Relaxed structures from a DFT study of Cr on Ga's site at the threading screw (c-type) dislocation in GaN (P63mc)

They can include metastable forms and reference structures, such as a clean host or a free molecule. Learned potentials proposed many of the starting structures, and made any amorphous part.

The defect in the dipole's cell (CrGa335N336, net moment 3 μB), relaxed in r2SCAN:
672
Lattice="17.5781 -19.2567 2.5678 20.6375 19.2567 -2.5087 0 0 10.3674" pbc="T T T"
N 15.377 13.304 -1.391
N 16.964 10.537 -1.337
N 23.312 10.561 -1.302
N 24.895 13.325 -1.293
N 20.137 10.553 -1.242
N 18.543 13.316 -1.19
N 21.72 13.324 -1.162
N 20.113 16.085 -0.953
N 23.29 16.092 -0.995
Ga 13.748 8.701 -0.915
Ga 26.523 8.719 -0.885
Ga 15.344 11.456 -0.799
Ga 15.342 5.951 -0.656
Ga 24.92 5.986 -0.666
Ga 16.939 8.705 -0.681
Ga 23.328 8.727 -0.663
Ga 24.926 11.472 -0.732
Ga 20.133 8.719 -0.595
Ga 18.534 11.462 -0.618
Ga 21.73 11.47 -0.597
Ga 16.931 14.212 -0.575
Ga 18.538 5.965 -0.504
Ga 21.729 5.979 -0.504
Ga 20.125 14.214 -0.463
Ga 23.32 14.22 -0.512
N 4.249 3.241 -0.257
Ga 16.95 3.213 -0.323
Ga 20.14 3.226 -0.269
Ga 23.321 3.244 -0.33
Ga 18.513 16.959 -0.248
Ga 21.702 16.965 -0.231
Ga 12.196 0.46 0.02
Ga 15.382 0.466 -0.006
Ga 18.564 0.471 0.01
Ga 21.734 0.484 0.025
Ga 24.874 0.519 0.012
N 32.8 3.213 -0.028
N 7.495 3.23 0.055
N 9.262 0.387 0.232
Ga 2.632 2.288 0.224
Ga 5.827 2.286 0.348
Ga 23.38 -2.262 0.393
Ga 34.454 2.262 0.359
N 28.248 -3.164 0.496
Ga 13.823 -2.285 0.481
N 9.052 5.952 0.501
N 31.214 5.954 0.466
Ga 26.559 -2.237 0.634
Ga 31.241 2.247 0.619
N 29.504 3.19 0.647
N 10.619 8.707 0.696
N 29.652 8.725 0.734
Ga 24.979 -5.015 0.79
N 8.946 -3.15 0.773
N 10.738 3.214 0.807
Ga 32.865 5.018 0.828
N 7.429 -5.931 0.917
Ga 12.241 -5.027 0.905
Ga 10.632 -2.247 0.936
Ga 9.049 2.384 0.87
Ga 7.393 5.032 0.87
N 28.05 5.962 0.933
N 12.22 5.946 0.973
N 13.791 8.699 1.041
Ga 10.648 -7.777 1.137
Ga 26.567 -7.78 1.083
N 31.374 -3.161 1.148
Ga 8.985 7.78 1.149
N 26.483 8.728 1.071
Ga 28.15 -4.996 1.193
N 15.389 11.444 1.154
N 24.898 11.494 1.223
N 5.812 -3.167 1.312
Ga 29.691 5.015 1.307
N 15.369 5.922 1.301
N 24.897 5.957 1.29
N 16.962 8.689 1.273
N 23.311 8.721 1.291
N 18.551 11.466 1.335
Ga 29.738 -7.787 1.448
Ga 9.061 -4.989 1.36
N 13.798 3.137 1.44
N 26.468 3.179 1.37
Ga 10.581 5.024 1.39
N 20.136 8.708 1.359
N 21.724 11.48 1.357
N 16.974 14.228 1.379
N 23.308 14.251 1.443
Ga 7.477 -7.776 1.496
N 34.514 -3.166 1.514
Ga 29.731 -2.2 1.545
N 18.548 5.934 1.451
N 21.725 5.949 1.451
Ga 12.162 7.788 1.538
Ga 28.111 7.798 1.546
N 20.136 14.237 1.491
N 16.969 3.166 1.635
N 23.323 3.184 1.628
Ga 13.754 10.538 1.648
Ga 31.325 -5.031 1.685
N 7.161 -0.374 1.659
N 28.235 0.356 1.747
N 20.148 3.18 1.687
Ga 26.521 10.563 1.716
N 18.546 16.995 1.705
N 21.713 17.002 1.724
Ga 5.875 -5.034 1.782
N 1.021 -0.409 1.845
N 4.162 -0.392 1.8
Ga 26.52 5.058 1.834
Ga 15.344 7.784 1.841
Ga 15.367 13.259 1.84
Ga 7.395 -2.255 1.885
N 32.867 -0.369 1.853
N 36.062 -0.41 1.909
Ga 28.096 2.296 1.868
Ga 13.749 5.028 1.87
Ga 24.927 7.811 1.854
Ga 16.948 10.529 1.893
Ga 23.332 10.56 1.928
Ga 24.928 13.316 1.934
N 12.248 0.289 1.976
N 15.411 0.394 1.95
N 18.585 0.418 1.967
N 21.771 0.426 1.983
N 24.973 0.417 1.977
Ga 18.542 7.792 2
Ga 21.735 7.806 2.006
Ga 20.137 10.548 1.989
Ga 18.54 13.289 2.039
Ga 32.898 -2.288 2.145
N 29.531 -0.279 2.068
Ga 12.228 2.218 2.054
Ga 16.946 5.042 2.101
Ga 23.331 5.061 2.094
Ga 21.732 13.302 2.067
N 18.61 -16.023 2.241
Ga 4.247 -2.281 2.183
N 2.62 2.351 2.18
Ga 20.141 5.052 2.169
Ga 23.321 16.057 2.232
N 15.395 -16.029 2.288
N 17.014 -2.338 2.28
N 20.206 -2.326 2.267
Ga 8.803 0.342 2.305
Ga 15.378 2.288 2.32
Ga 24.927 2.318 2.308
N 34.442 2.345 2.318
N 5.805 2.379 2.298
Ga 20.126 16.043 2.275
N 13.834 -2.363 2.433
N 23.411 -2.321 2.352
Ga 18.559 2.3 2.403
Ga 21.744 2.31 2.407
N 17 -13.29 2.492
N 20.212 -13.284 2.504
N 18.612 -5.071 2.486
N 21.811 -5.062 2.538
N 13.786 -13.294 2.638
N 18.608 -10.549 2.6
N 17.009 -7.814 2.627
N 20.212 -7.806 2.616
N 15.416 -5.083 2.582
N 26.643 -2.336 2.611
Ga 2.599 0.462 2.582
Ga 5.716 0.473 2.579
N 31.22 2.436 2.595
N 23.425 -13.288 2.687
N 15.401 -10.555 2.676
N 21.815 -10.545 2.681
N 25.009 -5.047 2.746
Ga 17.003 -0.454 2.703
Ga 20.179 -0.445 2.71
Ga 23.367 -0.431 2.743
Ga 34.477 0.445 2.671
Ga 37.653 0.453 2.656
Ga 31.355 0.553 2.669
Ga 17.014 -16.974 2.788
N 13.809 -7.82 2.79
N 23.413 -7.798 2.757
Ga 13.843 -0.461 2.753
Ga 26.573 -0.426 2.778
N 8.963 2.268 2.825
N 7.422 5.06 2.823
N 32.846 5.086 2.782
N 12.194 -10.545 2.902
N 25.016 -10.548 2.916
N 12.23 -5.094 2.857
N 10.677 -2.424 2.896
Ga 18.607 -14.221 3.05
N 26.602 -7.795 3.039
Ga 18.614 -3.202 2.981
Ga 21.801 -3.189 3.021
Ga 4.202 3.213 2.969
Ga 15.415 -14.229 3.11
Ga 21.793 -14.22 3.141
N 10.607 -7.776 3.095
Ga 15.441 -3.212 3.066
Ga 10.714 -0.537 3.105
N 9.031 7.768 3.107
Ga 17.015 -11.473 3.229
Ga 20.201 -11.465 3.234
Ga 17.026 -5.963 3.202
Ga 20.207 -5.951 3.183
N 28.201 -5.058 3.152
Ga 24.999 -3.166 3.2
Ga 32.875 3.205 3.188
Ga 15.428 -8.723 3.336
Ga 18.613 -8.713 3.253
Ga 21.797 -8.706 3.322
Ga 23.39 -5.941 3.315
N 9.008 -4.995 3.321
Ga 7.377 3.179 3.267
N 29.629 5.038 3.265
Ga 13.825 -11.474 3.377
Ga 23.384 -11.466 3.4
N 29.784 -7.796 3.405
Ga 13.851 -5.978 3.38
Ga 12.3 -3.244 3.362
N 10.627 4.972 3.352
Ga 24.975 -8.709 3.539
N 7.432 -7.758 3.454
N 29.928 -2.475 3.489
N 12.203 7.754 3.496
N 28.066 7.792 3.504
Ga 12.236 -8.711 3.564
Ga 26.557 -5.948 3.611
N 31.414 -5.084 3.634
N 13.789 10.531 3.604
Ga 10.645 -11.477 3.674
Ga 10.653 -5.938 3.723
N 5.844 -4.983 3.74
Ga 28.191 -3.23 3.72
Ga 8.979 5.926 3.725
Ga 31.288 5.943 3.689
N 26.487 10.561 3.672
N 7.428 -2.174 3.844
N 27.946 2.25 3.816
N 13.795 4.986 3.827
N 26.462 5.042 3.79
N 15.375 7.765 3.797
N 24.894 7.802 3.808
N 16.964 10.537 3.846
N 15.376 13.303 3.793
Ga 9.061 -8.701 3.898
Ga 28.149 -8.711 3.871
Ga 29.616 3.22 3.871
Ga 10.572 8.701 3.924
N 20.137 10.553 3.942
N 23.311 10.562 3.882
N 24.894 13.326 3.891
Ga 29.748 -5.966 4.037
Ga 9.078 -3.168 3.977
N 12.241 2.176 3.999
Ga 10.565 3.138 4
N 23.303 5.04 4.048
N 18.551 7.781 3.953
N 21.723 7.796 3.959
Ga 29.701 8.716 3.96
N 18.544 13.314 3.993
N 21.72 13.324 4.021
Ga 7.477 -5.934 4.144
N 32.984 -2.263 4.093
N 4.254 -2.234 4.139
Ga 29.726 -0.69 4.134
N 16.965 5.013 4.055
N 20.138 5.028 4.122
Ga 12.153 5.933 4.2
Ga 28.108 5.971 4.169
N 20.114 16.084 4.231
N 23.291 16.092 4.189
N 15.381 2.247 4.274
N 24.872 2.287 4.259
Ga 13.748 8.7 4.268
Ga 26.521 8.726 4.3
Ga 31.389 -3.301 4.398
N 18.557 2.265 4.357
N 21.725 2.277 4.361
Ga 15.344 11.455 4.385
Ga 5.895 -3.178 4.537
N 2.645 0.501 4.535
N 5.849 0.535 4.512
Ga 15.342 5.951 4.528
Ga 24.92 5.987 4.518
Ga 16.939 8.705 4.503
Ga 23.328 8.727 4.521
Ga 24.925 11.474 4.452
N 31.318 0.427 4.621
N 34.498 0.484 4.624
N 37.674 0.492 4.609
Ga 26.506 3.254 4.596
Ga 20.133 8.718 4.589
Ga 18.534 11.461 4.565
Ga 21.729 11.47 4.587
Ga 16.932 14.21 4.609
N 17.005 -16.917 4.745
Ga 34.521 -3.227 4.739
N 13.775 -0.51 4.709
N 16.976 -0.491 4.657
N 20.157 -0.482 4.664
N 23.314 -0.476 4.696
N 26.407 -0.474 4.737
Ga 13.741 3.2 4.662
Ga 18.538 5.965 4.68
Ga 21.73 5.979 4.68
Ga 20.125 14.213 4.721
Ga 23.32 14.221 4.672
N 18.6 -3.226 4.936
Ga 7.506 -0.405 4.898
N 4.251 3.241 4.927
Ga 16.95 3.214 4.861
Ga 20.14 3.226 4.915
Ga 23.32 3.246 4.856
Ga 18.514 16.956 4.936
N 18.605 -14.174 5.004
N 15.392 -3.233 5.023
N 21.806 -3.22 4.978
Ga 4.257 -0.45 5.034
Ga 28.011 0.524 4.956
Ga 21.702 16.964 4.953
N 15.404 -14.179 5.065
N 21.802 -14.166 5.095
N 20.213 -5.963 5.138
Ga 1.056 -0.461 5.074
Ga 32.896 -0.502 5.065
Ga 36.086 -0.474 5.135
N 10.464 -0.407 5.085
N 32.831 3.221 5.138
N 17.006 -11.442 5.182
N 20.209 -11.437 5.188
N 18.61 -8.703 5.206
N 17.006 -5.967 5.156
N 25.017 -3.213 5.161
Ga 12.196 0.461 5.204
Ga 15.382 0.466 5.178
Ga 18.565 0.471 5.194
Ga 21.736 0.484 5.209
Ga 24.878 0.517 5.195
N 7.496 3.231 5.239
N 13.804 -11.442 5.332
N 15.404 -8.706 5.29
N 21.816 -8.702 5.276
N 13.795 -5.965 5.337
N 23.421 -5.96 5.272
N 12.166 -3.208 5.326
N 23.412 -11.447 5.354
N 9.263 0.387 5.416
Ga 2.635 2.288 5.407
Ga 15.416 -16.059 5.513
Ga 18.602 -16.05 5.468
N 12.198 -8.705 5.521
N 25.017 -8.715 5.496
Ga 17.006 -2.285 5.509
Ga 20.193 -2.278 5.495
Ga 5.828 2.286 5.532
Ga 34.466 2.263 5.541
N 10.605 -11.465 5.631
N 26.62 -5.954 5.571
Ga 23.381 -2.262 5.578
N 31.232 5.961 5.648
Ga 17.012 -13.303 5.72
Ga 20.194 -13.295 5.732
N 10.589 -5.938 5.683
Ga 18.61 -5.035 5.715
N 28.246 -3.168 5.679
Ga 13.823 -2.285 5.665
N 9.052 5.952 5.685
Ga 18.607 -10.544 5.83
N 28.198 -8.725 5.829
Ga 20.204 -7.787 5.845
Ga 15.424 -5.04 5.812
Ga 21.797 -5.027 5.767
Ga 26.561 -2.234 5.814
Ga 31.284 2.239 5.776
N 29.601 3.212 5.803
Ga 13.832 -13.302 5.864
Ga 23.377 -13.301 5.914
Ga 15.423 -10.548 5.905
Ga 21.793 -10.541 5.91
N 9.018 -8.703 5.855
Ga 17.018 -7.792 5.857
N 10.619 8.707 5.88
N 29.656 8.725 5.917
Ga 13.831 -7.794 6.02
Ga 23.39 -7.784 5.985
N 29.79 -5.951 5.994
Ga 24.979 -5.014 5.974
N 8.946 -3.149 5.957
N 10.738 3.215 5.991
Ga 32.876 5.014 6.011
Ga 24.979 -10.552 6.143
Ga 12.237 -10.548 6.129
N 7.428 -5.928 6.101
Ga 12.242 -5.026 6.089
Ga 10.632 -2.246 6.119
Ga 9.05 2.385 6.054
Ga 7.394 5.032 6.053
N 28.075 5.955 6.126
N 12.22 5.946 6.156
N 13.791 8.7 6.224
Ga 10.649 -7.774 6.321
Ga 26.567 -7.78 6.267
N 31.373 -3.161 6.331
Ga 8.985 7.78 6.333
N 26.488 8.725 6.255
N 15.389 11.444 6.338
Ga 28.149 -4.997 6.377
N 24.9 11.493 6.407
Ga 9.062 -4.987 6.543
N 5.812 -3.166 6.496
Ga 29.726 5.004 6.499
N 15.37 5.922 6.485
N 24.906 5.951 6.473
N 16.962 8.689 6.457
N 20.137 8.707 6.543
N 23.314 8.719 6.475
N 18.551 11.467 6.519
N 21.725 11.48 6.541
Ga 29.738 -7.787 6.632
N 13.799 3.138 6.623
N 26.52 3.164 6.556
Ga 10.582 5.025 6.574
N 18.55 5.934 6.635
N 21.73 5.948 6.634
N 16.973 14.229 6.563
N 23.308 14.251 6.627
Ga 7.477 -7.774 6.68
N 34.517 -3.171 6.697
Ga 29.727 -2.2 6.724
Ga 12.162 7.788 6.721
Ga 28.118 7.794 6.732
N 20.136 14.237 6.674
N 7.161 -0.373 6.843
N 16.97 3.166 6.819
N 23.336 3.184 6.813
Ga 13.755 10.538 6.832
Ga 31.324 -5.031 6.868
N 28.251 0.397 6.934
N 20.153 3.18 6.871
Ga 26.523 10.561 6.9
N 18.544 16.996 6.889
N 21.711 17.002 6.908
Ga 5.875 -5.033 6.966
N 1.023 -0.41 7.029
N 4.163 -0.392 6.984
N 32.881 -0.385 7.035
Ga 26.533 5.051 7.014
Ga 15.345 7.784 7.025
Ga 24.931 7.808 7.037
Ga 15.367 13.26 7.024
Ga 7.395 -2.255 7.069
N 36.068 -0.413 7.093
N 15.412 0.394 7.134
Ga 28.189 2.339 7.067
Ga 13.749 5.028 7.053
Ga 16.948 10.529 7.077
Ga 23.333 10.559 7.111
Ga 24.928 13.316 7.118
N 29.532 -0.274 7.25
N 12.249 0.289 7.159
N 18.587 0.419 7.15
N 21.773 0.427 7.166
N 24.975 0.417 7.157
Ga 12.229 2.218 7.238
Ga 18.542 7.792 7.184
Ga 21.737 7.805 7.189
Ga 20.138 10.548 7.172
Ga 18.54 13.29 7.222
Ga 32.901 -2.295 7.329
Ga 16.947 5.042 7.285
Ga 23.337 5.061 7.279
Ga 21.732 13.302 7.25
N 18.614 -16.022 7.424
Ga 4.248 -2.281 7.367
N 2.622 2.351 7.364
Ga 20.143 5.052 7.353
Ga 23.32 16.057 7.416
N 15.406 -16.028 7.47
N 17.015 -2.337 7.464
N 20.207 -2.325 7.451
N 23.412 -2.319 7.537
Ga 8.804 0.342 7.489
Ga 15.379 2.288 7.503
Ga 24.947 2.317 7.482
N 34.461 2.34 7.501
N 5.806 2.379 7.481
Ga 20.125 16.043 7.459
N 13.835 -2.363 7.616
Ga 18.562 2.3 7.586
Ga 21.752 2.31 7.59
N 17.004 -13.289 7.675
N 20.214 -13.283 7.687
N 18.612 -5.071 7.669
N 21.812 -5.061 7.721
N 31.279 2.41 7.722
N 13.793 -13.291 7.821
N 18.609 -10.548 7.784
N 17.01 -7.813 7.81
N 20.213 -7.806 7.799
N 15.417 -5.082 7.766
N 26.648 -2.328 7.792
Ga 2.6 0.462 7.766
Ga 5.716 0.473 7.763
Ga 31.37 0.545 7.836
Ga 37.655 0.452 7.839
N 23.426 -13.288 7.871
N 15.403 -10.554 7.86
N 21.816 -10.544 7.865
N 23.414 -7.797 7.941
N 25.011 -5.044 7.93
Ga 13.843 -0.461 7.936
Ga 17.003 -0.454 7.886
Ga 20.181 -0.444 7.893
Ga 23.37 -0.429 7.928
Ga 34.482 0.44 7.853
Ga 17.019 -16.974 7.972
N 13.81 -7.819 7.974
N 12.23 -5.094 8.041
Ga 26.579 -0.415 7.953
N 8.964 2.269 8.009
N 7.423 5.061 8.007
N 32.852 5.073 7.969
N 12.198 -10.542 8.086
N 25.017 -10.548 8.1
N 10.677 -2.424 8.079
Ga 18.609 -14.221 8.234
N 26.602 -7.794 8.223
Ga 18.614 -3.201 8.164
Ga 21.802 -3.188 8.205
Ga 4.203 3.213 8.153
Ga 15.419 -14.228 8.293
Ga 21.794 -14.22 8.325
N 10.608 -7.775 8.278
N 28.201 -5.056 8.336
Ga 15.442 -3.212 8.25
Ga 10.715 -0.537 8.289
N 9.031 7.769 8.291
Ga 17.016 -11.472 8.412
Ga 20.202 -11.465 8.418
Ga 18.613 -8.713 8.437
Ga 17.026 -5.962 8.386
Ga 20.208 -5.951 8.367
Ga 25.003 -3.16 8.382
Ga 32.886 3.187 8.368
Ga 15.429 -8.722 8.52
Ga 21.798 -8.705 8.506
Ga 23.391 -5.939 8.498
N 9.009 -4.995 8.504
Ga 12.3 -3.243 8.546
Ga 7.378 3.179 8.451
N 10.627 4.972 8.536
N 29.633 4.977 8.469
Ga 13.827 -11.473 8.56
Ga 23.385 -11.466 8.583
N 7.433 -7.759 8.638
N 29.784 -7.795 8.589
Ga 13.851 -5.977 8.564
Ga 12.237 -8.71 8.748
Ga 24.975 -8.709 8.723
N 29.927 -2.476 8.667
N 12.203 7.754 8.68
N 28.069 7.778 8.689
Ga 26.557 -5.947 8.795
N 31.414 -5.083 8.818
N 13.789 10.531 8.788
Ga 10.651 -11.476 8.857
Ga 10.654 -5.938 8.907
N 5.844 -4.983 8.924
Ga 28.191 -3.228 8.903
Ga 8.979 5.927 8.909
Ga 31.287 5.925 8.873
N 26.488 10.557 8.856
N 7.428 -2.174 9.028
N 13.795 4.986 9.011
N 26.455 5.034 8.968
N 15.375 7.765 8.981
N 24.894 7.8 8.991
Ga 9.063 -8.701 9.082
Ga 28.149 -8.711 9.055
N 27.997 2.291 9.057
Cr 29.705 3.131 9.082
N 18.551 7.781 9.137
N 21.723 7.795 9.142
Ga 10.572 8.701 9.107
Ga 29.7 8.708 9.144
Ga 29.747 -5.965 9.22
Ga 9.078 -3.168 9.161
N 12.241 2.176 9.183
Ga 10.565 3.138 9.183
N 16.965 5.013 9.239
N 23.303 5.039 9.232
Ga 7.477 -5.934 9.328
N 32.98 -2.26 9.279
N 4.253 -2.234 9.323
Ga 29.722 -0.689 9.299
N 20.137 5.028 9.306
Ga 28.111 5.945 9.344
N 24.872 2.282 9.433
Ga 12.153 5.933 9.383
N 15.381 2.247 9.457
N 18.556 2.265 9.54
N 21.725 2.276 9.543
Ga 31.386 -3.3 9.582
Ga 5.894 -3.178 9.72
N 2.643 0.501 9.719
N 5.848 0.535 9.696
N 16.975 -0.491 9.841
N 20.156 -0.482 9.847
N 31.3 0.43 9.801
N 34.489 0.484 9.808
N 37.67 0.492 9.794
Ga 13.741 3.2 9.846
Ga 26.497 3.256 9.785
N 17.012 -16.918 9.929
Ga 34.518 -3.224 9.924
N 13.775 -0.51 9.893
N 23.312 -0.476 9.88
N 26.395 -0.475 9.913
N 18.599 -3.227 10.119
Ga 7.505 -0.405 10.082
N 15.408 -14.181 10.249
N 18.606 -14.174 10.188
N 15.392 -3.234 10.207
N 21.805 -3.221 10.161
Ga 32.884 -0.494 10.249
Ga 4.256 -0.45 10.218
Ga 28.006 0.497 10.152
N 21.803 -14.166 10.279
N 17.005 -5.968 10.34
N 20.213 -5.963 10.321
N 25.018 -3.213 10.343
Ga 1.054 -0.461 10.258
Ga 36.081 -0.472 10.318
N 10.463 -0.407 10.269
N 17.006 -11.442 10.366
N 20.21 -11.437 10.371
N 18.61 -8.703 10.39
N 13.803 -11.445 10.515
N 23.412 -11.447 10.538
N 15.404 -8.707 10.474
N 21.816 -8.702 10.46
N 13.794 -5.967 10.521
N 23.421 -5.96 10.455
N 12.165 -3.209 10.509
Ga 15.424 -16.061 10.697
Ga 18.605 -16.05 10.652
N 12.196 -8.71 10.705
N 25.017 -8.714 10.68
Ga 17.005 -2.285 10.693
Ga 20.193 -2.278 10.678
N 10.603 -11.48 10.816
N 26.621 -5.953 10.755
Ga 17.013 -13.303 10.904
Ga 20.195 -13.295 10.916
N 10.589 -5.94 10.866
Ga 18.61 -5.035 10.899
Ga 13.832 -13.306 11.047
Ga 18.607 -10.544 11.014
N 9.018 -8.709 11.039
N 28.198 -8.724 11.012
Ga 17.017 -7.793 11.041
Ga 20.204 -7.787 11.029
Ga 15.424 -5.041 10.996
Ga 21.797 -5.028 10.95
Ga 23.377 -13.301 11.097
Ga 15.422 -10.549 11.089
Ga 21.794 -10.541 11.094
Ga 13.83 -7.796 11.204
Ga 23.39 -7.784 11.169
N 29.79 -5.95 11.177
Ga 12.234 -10.555 11.313
Ga 24.979 -10.551 11.327
